Relaxed structures: LaOI on WSe2

In the stack, the two sheets are strained by up to about 3% to share a cell.

The stack (I16La16O16Se30W15), relaxed in r2SCAN+rVV10:
93
Lattice="11.8102 0 0 -0.2311 11.808 0 0 0 27.1984" pbc="T T F"
Se 6.82 0.262 6.988
Se 3.655 1.05 6.993
Se 0.493 1.834 6.991
Se 9.136 2.622 6.987
Se 5.971 3.41 6.992
Se 2.811 4.192 6.99
Se 11.45 4.985 6.986
Se 8.286 5.771 6.992
Se 5.127 6.554 6.989
Se 1.955 7.348 6.984
Se 10.601 8.133 6.992
Se 7.44 8.918 6.99
Se 4.272 9.71 6.985
Se 1.107 10.496 6.992
Se 9.754 11.28 6.991
W 11.807 0.003 8.67
W 8.64 0.793 8.665
W 5.478 1.577 8.669
W 2.313 2.364 8.673
W 10.958 3.153 8.663
W 7.795 3.937 8.668
W 4.63 4.727 8.672
W 1.466 5.511 8.658
W 10.108 6.302 8.668
W 6.944 7.087 8.671
W 3.782 7.872 8.656
W 0.612 8.664 8.668
W 9.261 9.449 8.67
W 6.095 10.237 8.662
W 2.93 11.025 8.669
Se 6.819 0.257 10.344
Se 0.484 1.837 10.345
Se 9.14 2.623 10.345
Se 5.975 3.408 10.348
Se 2.803 4.198 10.35
Se 11.459 4.986 10.335
Se 8.288 5.768 10.349
Se 5.121 6.562 10.35
Se 1.962 7.342 10.326
Se 7.437 8.926 10.344
Se 4.272 9.699 10.333
Se 9.749 11.287 10.341
Se 3.659 1.047 10.352
Se 10.604 8.131 10.353
Se 1.11 10.494 10.353
I 1.764 1.647 14.046
I 7.663 1.647 14.04
I 4.652 4.599 14.039
I 7.545 7.544 14.044
I 10.548 4.593 14.05
I 1.636 7.553 14.064
I 4.541 10.512 14.053
I 10.447 10.495 14.051
La 4.71 1.647 15.936
La 10.614 1.645 15.936
La 1.7 4.598 15.935
La 7.603 4.597 15.935
La 10.499 7.549 15.936
La 4.594 7.553 15.932
La 1.584 10.503 15.937
La 7.488 10.502 15.936
O 0.31 0.171 17.108
O 3.263 0.171 17.118
O 6.216 0.169 17.108
O 9.168 0.169 17.115
O 0.253 3.122 17.115
O 3.205 3.124 17.108
O 6.157 3.122 17.117
O 9.11 3.12 17.108
O 0.194 6.072 17.108
O 3.148 6.073 17.116
O 6.098 6.074 17.107
O 9.052 6.073 17.116
O 0.136 9.026 17.118
O 3.09 9.026 17.108
O 6.041 9.026 17.115
O 8.994 9.025 17.107
La 7.661 1.646 18.288
La 1.758 1.651 18.287
La 4.651 4.6 18.291
La 10.555 4.598 18.288
La 1.641 7.55 18.287
La 7.546 7.551 18.286
La 4.534 10.505 18.291
La 10.442 10.502 18.288
I 4.71 1.646 20.179
I 10.615 1.646 20.179
I 1.699 4.598 20.18
I 7.604 4.598 20.179
I 10.499 7.55 20.179
I 4.594 7.55 20.179
I 1.584 10.502 20.179
I 7.489 10.502 20.179
